Relaxed structures from a DFT study of an O vacancy holding one H in amorphous Ga2O3

They can include metastable forms and reference structures, such as a clean host or a free molecule. Learned potentials proposed many of the starting structures, and made any amorphous part.

A periodic cell (Ga72HO107, charge +1), relaxed in HSE06:
180
Lattice="12.9476 0 0 0 12.9476 0 0 0 12.9476" pbc="T T T"
Ga 2.031 8.77 0.144
O 2.737 7.071 0.233
O 12.137 6.011 0.306
O 10.521 0.373 0.37
Ga 12.537 10.261 0.445
O 6.054 11.609 0.386
Ga 9.234 4.742 0.543
Ga 6.521 5.86 0.533
O 4.194 9.706 0.532
O 0.349 0.891 0.796
O 0.333 3.779 0.822
Ga 7.033 2.488 0.883
O 8.143 9.552 0.931
Ga 6.196 9.761 0.855
O 10.517 3.521 1.095
O 3.605 3.828 1.12
O 7.505 4.35 1.063
Ga 3.11 11.083 1.16
Ga 3.573 5.706 1.42
O 9.408 6.346 1.447
O 1.56 10.091 1.36
O 5.553 1.438 1.48
Ga 10.093 1.782 1.456
Ga 11.167 6.93 1.587
O 6.721 7.288 1.692
O 10.436 8.614 1.672
O 2.418 1.611 1.924
Ga 0.58 2.304 1.944
Ga 8.507 7.961 1.943
Ga 5.635 12.591 1.894
O 11.786 10.96 2.027
O 8.382 1.854 2.2
Ga 0.389 5.013 2.226
Ga 4.239 2.576 2.287
O 3.902 12.139 2.48
O 2.076 5.681 2.551
O 6.021 9.698 2.694
O 11.451 1.323 2.819
O 4.742 6.055 2.906
Ga 12.147 12.524 2.918
O 12.205 6.274 2.976
Ga 5.367 7.951 3.052
O 3.536 8.274 3.098
Ga 10.659 9.838 3.055
O 5.728 3.397 3.184
O 6.917 12.249 3.162
O 1.057 12.522 3.251
O 0.299 3.42 3.392
Ga 2.821 0.394 3.499
Ga 7.813 0.841 3.591
O 8.292 8.485 3.734
O 9.243 10.901 3.68
H 1.23 11.638 3.666
Ga 6.027 5.052 3.834
Ga 7.408 10.339 3.814
Ga 2.733 6.76 3.923
O 3.9 1.859 3.956
Ga 2.425 9.541 4.026
O 11.436 8.663 4.208
O 7.72 5.625 4.252
O 1.396 7.982 4.324
O 10.134 3.656 4.369
Ga 10.707 1.962 4.503
O 9.382 0.69 4.615
Ga 12.743 7.214 4.555
O 11.579 11.94 4.588
O 5.808 7.612 4.847
O 6.952 1.701 4.982
Ga 5.318 2.602 4.997
Ga 7.707 7.345 5.097
Ga 0.155 3.614 5.212
Ga 9.103 4.813 5.257
O 0.549 5.477 5.349
Ga 9.763 11.725 5.317
O 2.682 0.057 5.376
O 3.17 5.922 5.47
O 6.635 10.173 5.501
O 5.561 4.452 5.56
O 3.651 9.679 5.555
O 9.572 6.716 5.707
O 12.076 1.565 5.776
Ga 10.572 8.325 5.814
Ga 2.513 11.172 5.931
O 1.739 3.149 6.092
Ga 5.21 8.933 6.185
O 9.925 9.952 6.245
O 8.106 12.294 6.186
Ga 12.252 12.626 6.179
Ga 8.19 1.16 6.326
O 12.122 7.465 6.318
Ga 2.635 1.571 6.502
Ga 4.669 5.707 6.537
O 4.443 1.991 6.588
O 11.899 4.021 6.583
Ga 2.001 5.007 6.636
O 0.737 11.684 6.748
O 7.507 7.517 6.95
O 9.589 2.153 6.976
O 8.494 4.698 7.014
Ga 6.847 11.28 7.047
Ga 12.217 5.817 7.14
O 10.677 12.255 7.083
O 4.766 7.352 7.348
Ga 11.3 2.575 7.486
O 7.205 1.949 7.701
O 3.548 4.769 7.721
Ga 9.056 6.423 7.74
O 5.678 9.888 7.819
O 3.058 11.142 7.768
Ga 9.994 10.739 7.941
Ga 5.506 1.423 7.972
O 0.88 5.622 8.035
O 5.65 12.519 7.951
O 1.861 0.96 8.122
Ga 8.533 3.255 8.229
Ga 7.619 8.872 8.219
O 10.835 5.944 8.291
O 8.159 10.645 8.32
O 9.452 8.265 8.372
Ga 1.597 12.066 8.372
Ga 4.582 11.248 8.837
O 12.188 1.716 8.874
O 10.247 3.432 9.104
Ga 5.148 7.148 9.118
Ga 3.804 3.959 9.326
O 4.549 2.231 9.371
O 5.526 5.358 9.398
O 10.99 10.188 9.415
O 1.829 3.461 9.488
O 8.682 5.898 9.543
Ga 0.987 1.838 9.563
O 6.719 7.996 9.566
O 7.507 3.417 9.834
Ga 0.877 5.019 9.787
O 0.705 11.387 9.782
Ga 10.327 8.508 9.955
Ga 10.722 1.919 10.138
Ga 10.502 5.301 10.059
O 3.323 12.399 10.054
Ga 7.159 5.15 10.237
O 8.993 1.203 10.312
O 4.106 7.719 10.544
O 5.326 10.725 10.529
O 11.31 7.19 10.649
Ga 4.224 0.927 10.712
O 12.281 4.735 10.704
Ga 11.932 11.209 10.67
O 6.064 0.531 10.849
O 11.136 12.87 10.837
O 1.365 6.449 10.891
Ga 7.305 2.018 11.005
O 3.498 4.656 11.028
O 1.054 0.971 11.205
O 8.961 8.763 11.215
Ga 1.928 11.537 11.243
Ga 7.372 7.913 11.259
Ga 3.173 6.432 11.49
Ga 4.421 9.377 11.528
O 2.548 9.749 11.508
Ga 6.495 11.819 11.528
O 11.608 2.33 11.71
O 8.343 11.589 11.745
O 10.007 4.723 11.829
O 7.32 6.163 11.83
Ga 12.727 6.998 11.777
Ga 9.354 0.214 11.865
O 3.503 1.952 12.046
Ga 12.271 0.626 12.22
O 6.089 3.1 12.168
O 6.129 8.83 12.203
O 11.002 10.299 12.207
O 0.187 11.571 12.202
Ga 4.362 3.665 12.365
Ga 11.747 4.044 12.492
Ga 9.225 10.081 12.492
O 8.095 1.535 12.625
O 0.187 8.55 12.76
O 2.818 12.306 12.757
Ga 2.117 1.056 12.937
O 4.819 5.661 12.941

A periodic cell (Ga72HO107, charge +1), relaxed in r2SCAN:
180
Lattice="12.9476 0 0 0 12.9476 0 0 0 12.9476" pbc="T T T"
Ga 2.06 8.817 0.133
O 2.642 7.082 0.271
O 10.48 0.353 0.358
O 12.19 5.988 0.361
Ga 12.332 10.254 0.378
O 5.895 11.553 0.421
Ga 6.465 5.899 0.546
O 4.105 9.605 0.531
Ga 9.207 4.774 0.56
O 0.357 0.829 0.754
Ga 7.007 2.529 0.919
O 0.293 3.626 0.886
Ga 6.192 9.685 0.892
O 8.139 9.599 0.976
Ga 3.313 11.192 1.05
O 10.464 3.53 1.116
O 3.687 3.886 1.088
O 7.466 4.408 1.116
O 1.62 10.3 1.331
O 5.534 1.422 1.425
Ga 10.051 1.778 1.445
Ga 3.562 5.737 1.422
O 9.436 6.383 1.465
Ga 11.211 6.943 1.623
O 6.729 7.385 1.632
O 10.504 8.662 1.662
O 2.523 1.635 1.766
Ga 8.543 7.985 1.946
Ga 5.644 12.612 1.938
Ga 0.591 2.077 2.136
O 11.911 10.967 2.069
O 8.345 1.876 2.217
Ga 4.196 2.55 2.238
Ga 0.371 4.913 2.225
H 1.477 10.16 2.299
O 3.889 12.164 2.507
O 2.076 5.611 2.565
O 5.965 9.698 2.727
O 11.341 1.307 2.795
O 4.861 6.015 2.818
O 12.22 6.236 3.005
Ga 12.24 12.566 2.976
O 5.745 3.32 3.148
Ga 5.369 7.908 3.066
O 3.524 8.18 3.108
Ga 10.714 9.874 3.085
O 6.94 12.234 3.167
O 0.863 0.485 3.372
O 0.265 3.4 3.435
Ga 2.729 0.411 3.51
Ga 7.815 0.845 3.608
O 8.282 8.483 3.737
O 9.255 10.905 3.674
Ga 6.086 4.98 3.779
Ga 7.412 10.324 3.814
O 3.809 1.901 3.943
Ga 2.649 6.707 3.944
Ga 2.484 9.497 4.07
O 7.747 5.617 4.24
O 11.43 8.641 4.22
O 10.124 3.661 4.374
O 1.376 7.973 4.367
Ga 10.71 1.969 4.47
O 9.374 0.698 4.648
Ga 12.725 7.175 4.586
O 11.594 11.902 4.586
O 5.804 7.585 4.864
O 6.918 1.668 4.996
Ga 5.281 2.578 4.965
Ga 7.711 7.331 5.107
Ga 0.142 3.613 5.235
Ga 9.112 4.81 5.284
Ga 9.764 11.735 5.316
O 2.768 0.005 5.385
O 0.563 5.478 5.379
O 5.58 4.429 5.517
O 3.179 5.88 5.455
O 6.634 10.162 5.504
O 3.66 9.67 5.563
O 9.566 6.714 5.729
O 12.045 1.568 5.798
Ga 10.567 8.324 5.836
Ga 2.534 11.173 5.944
O 1.721 3.141 6.122
Ga 5.229 8.911 6.196
O 9.894 9.949 6.242
O 8.107 12.285 6.202
Ga 12.27 12.628 6.161
Ga 8.183 1.158 6.338
O 12.112 7.46 6.352
Ga 2.629 1.559 6.469
Ga 4.699 5.696 6.493
O 4.429 1.999 6.571
O 11.875 4.037 6.604
Ga 2.01 4.992 6.66
O 0.755 11.668 6.716
O 9.574 2.148 7.02
O 8.49 4.705 7.042
O 7.487 7.517 6.962
Ga 6.839 11.278 7.052
O 10.69 12.253 7.08
Ga 12.221 5.816 7.191
O 4.744 7.341 7.335
Ga 11.303 2.549 7.468
O 7.194 1.954 7.706
O 3.578 4.767 7.704
Ga 9.056 6.422 7.774
O 5.669 9.884 7.825
O 3.043 11.087 7.773
Ga 5.495 1.43 7.95
Ga 9.978 10.744 7.935
O 5.634 12.521 7.94
O 1.847 0.96 8.087
O 0.896 5.625 8.068
Ga 7.613 8.874 8.233
Ga 8.53 3.251 8.252
O 8.147 10.651 8.343
O 10.844 5.97 8.351
O 9.447 8.263 8.386
Ga 1.606 12.073 8.353
Ga 4.565 11.249 8.826
O 12.174 1.704 8.871
O 10.239 3.451 9.139
Ga 5.124 7.135 9.107
Ga 3.806 3.967 9.317
O 4.553 2.241 9.352
O 5.516 5.354 9.416
O 10.982 10.18 9.399
Ga 0.978 1.835 9.54
O 1.827 3.455 9.478
O 8.673 5.914 9.581
O 6.687 7.996 9.565
O 0.68 11.393 9.738
O 7.487 3.42 9.838
Ga 0.891 5.021 9.829
Ga 10.326 8.502 9.977
O 3.29 12.412 9.993
Ga 10.702 1.914 10.137
Ga 10.506 5.28 10.099
O 8.952 1.206 10.306
Ga 7.15 5.148 10.263
O 4.08 7.736 10.534
O 5.284 10.742 10.527
Ga 11.915 11.241 10.605
Ga 4.187 0.932 10.672
O 11.32 7.224 10.73
O 12.295 4.742 10.756
O 11.106 12.883 10.816
O 6.021 0.546 10.886
O 1.38 6.473 10.918
Ga 7.274 2.034 11.021
O 3.472 4.671 11.014
O 1.045 0.918 11.161
O 8.921 8.775 11.203
Ga 1.877 11.592 11.213
Ga 7.347 7.898 11.253
Ga 3.202 6.442 11.542
Ga 4.401 9.374 11.49
O 2.516 9.796 11.509
Ga 6.412 11.83 11.572
O 11.586 2.322 11.714
Ga 12.755 6.992 11.834
O 8.254 11.621 11.774
Ga 9.307 0.23 11.864
O 10.011 4.737 11.861
O 7.317 6.163 11.857
O 3.468 1.998 11.965
Ga 12.234 0.621 12.231
O 6.094 3.167 12.17
O 6.127 8.88 12.181
O 10.892 10.334 12.157
O 0.138 11.517 12.167
Ga 4.343 3.662 12.322
Ga 9.127 10.107 12.468
O 8.075 1.572 12.645
Ga 11.757 4.004 12.556
O 2.848 12.354 12.677
Ga 2.094 1.117 12.899
O 4.767 5.81 12.884
O 0.189 8.589 12.867

A periodic cell (Ga72HO107, charge +1), relaxed in HSE06:
180
Lattice="12.9476 0 0 0 12.9476 0 0 0 12.9476" pbc="T T T"
Ga 2.017 8.798 0.108
O 10.483 0.378 0.347
O 12.17 5.996 0.349
O 2.659 7.096 0.269
Ga 12.308 10.252 0.369
O 5.931 11.577 0.416
Ga 6.471 5.896 0.533
O 4.151 9.635 0.523
Ga 9.209 4.778 0.559
O 0.357 0.852 0.738
Ga 7.012 2.522 0.904
O 0.283 3.643 0.907
Ga 6.196 9.71 0.88
O 8.142 9.585 0.961
O 10.457 3.528 1.106
O 3.698 3.882 1.094
O 7.469 4.401 1.088
Ga 3.306 11.179 1.052
O 1.638 10.259 1.331
O 5.547 1.432 1.448
Ga 3.569 5.732 1.428
Ga 10.055 1.78 1.454
O 9.435 6.382 1.468
Ga 11.209 6.937 1.626
O 6.731 7.361 1.641
O 10.505 8.653 1.672
O 2.524 1.64 1.759
Ga 8.536 7.982 1.944
Ga 5.647 12.616 1.936
Ga 0.61 2.08 2.129
O 11.914 10.963 2.069
O 8.344 1.865 2.208
Ga 4.199 2.547 2.245
Ga 0.383 4.906 2.255
H 1.457 10.129 2.283
O 3.889 12.168 2.492
O 2.084 5.619 2.567
O 5.99 9.694 2.715
O 11.331 1.298 2.803
O 4.84 6.025 2.843
O 12.23 6.236 3.001
Ga 12.238 12.564 2.979
Ga 5.38 7.916 3.063
O 3.54 8.195 3.127
Ga 10.717 9.867 3.085
O 5.721 3.337 3.174
O 6.94 12.239 3.165
O 0.868 0.474 3.342
O 0.277 3.387 3.445
Ga 2.73 0.402 3.51
Ga 7.813 0.847 3.607
O 8.284 8.479 3.734
O 9.258 10.893 3.683
Ga 6.06 4.993 3.808
Ga 7.414 10.323 3.817
O 3.815 1.881 3.939
Ga 2.679 6.709 3.943
Ga 2.493 9.492 4.093
O 11.441 8.639 4.218
O 7.729 5.613 4.255
O 10.118 3.65 4.396
O 1.389 7.961 4.356
Ga 10.705 1.96 4.476
Ga 12.739 7.174 4.582
O 11.593 11.906 4.586
O 9.367 0.696 4.65
O 5.814 7.602 4.86
O 6.918 1.667 4.994
Ga 5.279 2.575 4.966
Ga 7.711 7.332 5.104
Ga 0.151 3.606 5.243
Ga 9.104 4.812 5.281
Ga 9.763 11.731 5.319
O 2.745 0.009 5.387
O 0.562 5.468 5.382
O 5.563 4.43 5.538
O 3.175 5.886 5.468
O 6.634 10.169 5.503
O 3.655 9.67 5.59
O 9.566 6.713 5.72
O 12.037 1.558 5.8
Ga 10.573 8.316 5.825
Ga 2.524 11.178 5.951
O 1.726 3.138 6.128
Ga 5.231 8.915 6.197
O 9.912 9.941 6.24
O 8.11 12.287 6.206
Ga 12.264 12.619 6.164
Ga 8.18 1.158 6.337
O 12.112 7.446 6.339
Ga 2.627 1.555 6.476
Ga 4.683 5.689 6.519
O 4.428 1.984 6.566
O 11.889 4.026 6.608
Ga 2.003 4.995 6.661
O 0.754 11.679 6.73
O 9.569 2.14 7.031
O 8.495 4.704 7.039
O 7.503 7.52 6.956
Ga 6.842 11.277 7.051
O 10.689 12.24 7.074
Ga 12.218 5.81 7.186
O 4.758 7.338 7.339
Ga 11.296 2.546 7.464
O 7.19 1.957 7.701
O 3.56 4.767 7.719
Ga 9.058 6.421 7.768
O 5.672 9.888 7.822
O 3.047 11.107 7.776
Ga 5.495 1.427 7.946
Ga 9.983 10.733 7.929
O 5.639 12.519 7.945
O 1.843 0.964 8.096
O 0.888 5.621 8.068
Ga 7.62 8.868 8.227
Ga 8.527 3.253 8.25
O 10.84 5.963 8.34
O 8.154 10.64 8.327
O 9.45 8.263 8.385
Ga 1.611 12.078 8.364
Ga 4.571 11.247 8.824
O 12.168 1.722 8.873
O 10.233 3.458 9.138
Ga 5.126 7.144 9.112
O 4.54 2.237 9.341
Ga 3.787 3.958 9.323
O 5.516 5.366 9.408
O 10.982 10.188 9.401
Ga 0.97 1.84 9.542
O 1.817 3.461 9.501
O 8.672 5.913 9.571
O 6.69 8.002 9.559
O 0.684 11.392 9.744
O 7.484 3.422 9.836
Ga 0.886 5.031 9.829
Ga 10.326 8.512 9.97
O 3.288 12.407 10.002
Ga 10.702 1.934 10.139
Ga 10.501 5.287 10.095
Ga 7.147 5.153 10.245
O 8.963 1.218 10.313
O 4.087 7.736 10.544
O 5.279 10.747 10.532
Ga 11.916 11.251 10.607
Ga 4.185 0.931 10.663
O 11.319 7.231 10.706
O 12.294 4.771 10.762
O 11.115 12.893 10.82
O 6.018 0.549 10.872
O 1.385 6.47 10.927
Ga 7.271 2.035 11.016
O 3.49 4.669 11.019
O 1.04 0.922 11.158
Ga 7.35 7.9 11.244
O 8.923 8.774 11.195
Ga 1.873 11.579 11.22
Ga 3.211 6.439 11.547
Ga 4.41 9.374 11.505
O 2.523 9.789 11.526
Ga 6.415 11.839 11.562
O 11.596 2.345 11.704
O 7.302 6.166 11.839
Ga 12.737 6.975 11.817
O 8.256 11.628 11.761
Ga 9.309 0.236 11.862
O 10.013 4.75 11.862
O 3.467 1.985 11.962
Ga 12.234 0.647 12.221
O 6.084 3.151 12.171
O 6.143 8.884 12.177
O 10.877 10.349 12.155
O 0.136 11.501 12.166
Ga 4.338 3.647 12.328
Ga 9.115 10.109 12.453
O 8.062 1.559 12.635
Ga 11.754 4.02 12.563
O 2.829 12.341 12.686
Ga 2.094 1.108 12.896
O 4.765 5.806 12.898
O 0.162 8.585 12.851
